Relaxed crystal structures

Ta2MoN (P4/nmm), relaxed in r2SCAN:
{"group": "P4/nmm", "origin": 2, "cell": {"a": 3.032, "c": 12.37}, "sites": [["Ta", "2c", 0.25, 0.25, 0.0919], ["Ta", "2c", 0.25, 0.25, 0.7197], ["Mo", "2c", 0.25, 0.25, 0.4385], ["N", "2c", 0.25, 0.25, 0.2631]]}

Ta2MoN (P4/nmm), relaxed in r2SCAN:
{"group": "P4/nmm", "origin": 2, "cell": {"a": 3.124, "c": 11.216}, "sites": [["Ta", "2c", 0.25, 0.25, 0.6163], ["Ta", "2c", 0.25, 0.25, 0.9206], ["Mo", "2c", 0.25, 0.25, 0.2211], ["N", "2c", 0.25, 0.25, 0.4167]]}

Ta2MoN (Amm2), relaxed in r2SCAN:
{"group": "Amm2", "cell": {"a": 14.693, "b": 3.087, "c": 4.893}, "sites": [["Ta", "2a", 0, 0, 0.0042], ["N", "4c", 0.0964, 0, 0.3405], ["Ta", "4c", 0.1969, 0, 0.0048], ["Mo", "4c", 0.349, 0, 0.5033], ["Ta", "2b", 0.5, 0, 0]]}

Ta2MoN (Pmma), relaxed in r2SCAN:
{"group": "Pmma", "cell": {"a": 4.425, "b": 4.413, "c": 22.667}, "sites": [["N", "2e", 0.25, 0, 0.045], ["N", "2f", 0.25, 0.5, 0.1335], ["N", "2f", 0.75, 0.5, 0.225], ["N", "2e", 0.75, 0, 0.3091], ["Ta", "2e", 0.75, 0, 0.0501], ["Ta", "2f", 0.25, 0.5, 0.039], ["Ta", "2e", 0.25, 0, 0.1398], ["Ta", "2f", 0.75, 0.5, 0.1289], ["Ta", "2e", 0.75, 0, 0.2167], ["Ta", "2f", 0.25, 0.5, 0.2282], ["Ta", "2e", 0.25, 0, 0.3137], ["Ta", "2f", 0.75, 0.5, 0.3196], ["Mo", "2e", 0.75, 0, 0.4006], ["Mo", "2f", 0.25, 0.5, 0.3939], ["Mo", "2e", 0.25, 0, 0.4627], ["Mo", "2f", 0.75, 0.5, 0.4649]]}

Ta2N (I41/amd), no spin, relaxed in r2SCAN:
{"group": "I4_1/amd", "origin": 1, "cell": {"a": 4.4, "c": 8.149}, "sites": [["N", "4a", 0, 0, 0], ["Ta", "8e", 0, 0, 0.2655]]}

Ta2MoN (Pmn21), relaxed in r2SCAN:
{"group": "Pmn2_1", "cell": {"a": 3.063, "b": 30.437, "c": 4.791}, "sites": [["Ta", "2a", 0, 0.0159, 0.2261], ["Ta", "2a", 0, 0.0733, 0.7493], ["Ta", "2a", 0, 0.8949, 0.75], ["Ta", "2a", 0, 0.8374, 0.2283], ["Ta", "2a", 0, 0.1939, 0.2273], ["Ta", "2a", 0, 0.2534, 0.7462], ["Ta", "2a", 0, 0.7189, 0.7487], ["Ta", "2a", 0, 0.6508, 0.2726], ["Mo", "2a", 0, 0.3603, 0.2913], ["Mo", "2a", 0, 0.4287, 0.7859], ["Mo", "2a", 0, 0.5715, 0.7865], ["Mo", "2a", 0, 0.5011, 0.2868], ["N", "2a", 0, 0.9555, -0.0118], ["N", "2a", 0, 0.1336, -0.0125], ["N", "2a", 0, 0.7778, -0.0067], ["N", "2a", 0, 0.3105, -0.0131]]}

Ta2N (Pnnm), no spin, relaxed in r2SCAN:
{"group": "Pnnm", "cell": {"a": 4.922, "b": 5.423, "c": 2.979}, "sites": [["N", "2a", 0, 0, 0], ["Ta", "4g", 0.2363, 0.336, 0]]}

Ta2MoN (P21/c), relaxed in r2SCAN:
{"group": "P2_1/c", "cell": {"a": 37.202, "b": 4.817, "c": 6.234, "beta": 92.54}, "sites": [["Ta", "4e", 0.0117, 0.7439, 0.8782], ["Ta", "4e", 0.059, 0.256, 0.8906], ["Ta", "4e", 0.0825, 0.7439, 0.1467], ["Ta", "4e", 0.1299, 0.2565, 0.1591], ["Ta", "4e", 0.1533, 0.744, 0.9155], ["Ta", "4e", 0.2006, 0.2558, 0.9276], ["Ta", "4e", 0.224, 0.7451, 0.1836], ["Ta", "4e", 0.2717, 0.2577, 0.1966], ["Ta", "4e", 0.2943, 0.7369, 0.9519], ["Ta", "4e", 0.3471, 0.2442, 0.9611], ["Mo", "4e", 0.3584, 0.7258, 0.2149], ["Mo", "4e", 0.4128, 0.2409, 0.226], ["Mo", "4e", 0.4135, 0.7488, 0.9765], ["Mo", "4e", 0.4716, 0.7472, 0.2433], ["Mo", "4e", 0.4704, 0.2493, 0.9926], ["N", "4e", 0.0354, 0.0001, 0.13], ["N", "4e", 0.1062, -0.0001, 0.9075], ["N", "4e", 0.1769, 0.0002, 0.1673], ["N", "4e", 0.2482, 0.0017, 0.9443], ["N", "4e", 0.3181, 0.0184, 0.2021]]}

Ta2MoN (P21/m), relaxed in r2SCAN:
{"group": "P2_1/m", "cell": {"a": 22.635, "b": 9.284, "c": 4.828, "beta": 96.83}, "sites": [["Ta", "2e", 0.0195, 0.25, 0.2586], ["Ta", "4f", 0.0197, 0.5836, 0.2567], ["Ta", "2e", 0.0986, 0.25, 0.8077], ["Ta", "4f", 0.0989, 0.584, 0.8063], ["Ta", "2e", 0.1378, 0.75, 0.3205], ["Ta", "4f", 0.1376, 0.0837, 0.323], ["Ta", "2e", 0.2183, 0.75, 0.8605], ["Ta", "4f", 0.218, 0.0845, 0.8763], ["Ta", "2e", 0.2537, 0.25, 0.3958], ["Ta", "4f", 0.255, 0.5835, 0.3761], ["Ta", "2e", 0.3454, 0.25, 0.9189], ["Ta", "4f", 0.3422, 0.5832, 0.9208], ["Mo", "2e", 0.3619, 0.75, 0.457], ["Mo", "4f", 0.3601, 0.0831, 0.4048], ["Mo", "2e", 0.4529, 0.75, 0.9896], ["Mo", "4f", 0.4528, 0.083, 0.9676], ["Mo", "2e", 0.4513, 0.25, 0.4606], ["Mo", "4f", 0.4515, 0.5825, 0.4792], ["N", "2e", 0.059, 0.75, 0.0312], ["N", "4f", 0.0589, 0.0831, 0.5329], ["N", "2e", 0.1768, 0.25, 0.0963], ["N", "4f", 0.1777, 0.5825, 0.5965], ["N", "2e", 0.2952, 0.75, 0.131], ["N", "4f", 0.294, 0.0809, 0.6711]]}

Ta2MoN (P4/nmm), relaxed in r2SCAN:
{"group": "P4/nmm", "origin": 2, "cell": {"a": 3.144, "c": 66.635}, "sites": [["Ta", "2c", 0.25, 0.25, 0.0193], ["Ta", "2c", 0.25, 0.25, 0.1366], ["Ta", "2c", 0.25, 0.25, 0.2541], ["Ta", "2c", 0.25, 0.25, 0.3038], ["Ta", "2c", 0.25, 0.25, 0.3661], ["Ta", "2c", 0.25, 0.25, 0.4143], ["Ta", "2c", 0.25, 0.25, 0.4633], ["Ta", "2c", 0.25, 0.25, 0.665], ["Ta", "2c", 0.25, 0.25, 0.7848], ["Ta", "2c", 0.25, 0.25, 0.8349], ["Ta", "2c", 0.25, 0.25, 0.9022], ["Ta", "2c", 0.25, 0.25, 0.9522], ["Mo", "2c", 0.25, 0.25, 0.0706], ["Mo", "2c", 0.25, 0.25, 0.188], ["Mo", "2c", 0.25, 0.25, 0.5114], ["Mo", "2c", 0.25, 0.25, 0.561], ["Mo", "2c", 0.25, 0.25, 0.6107], ["Mo", "2c", 0.25, 0.25, 0.7185], ["N", "2c", 0.25, 0.25, 0.1032], ["N", "2c", 0.25, 0.25, 0.2207], ["N", "2c", 0.25, 0.25, 0.3349], ["N", "2c", 0.25, 0.25, 0.7512], ["N", "2c", 0.25, 0.25, 0.8686], ["N", "2c", 0.25, 0.25, 0.9856]]}
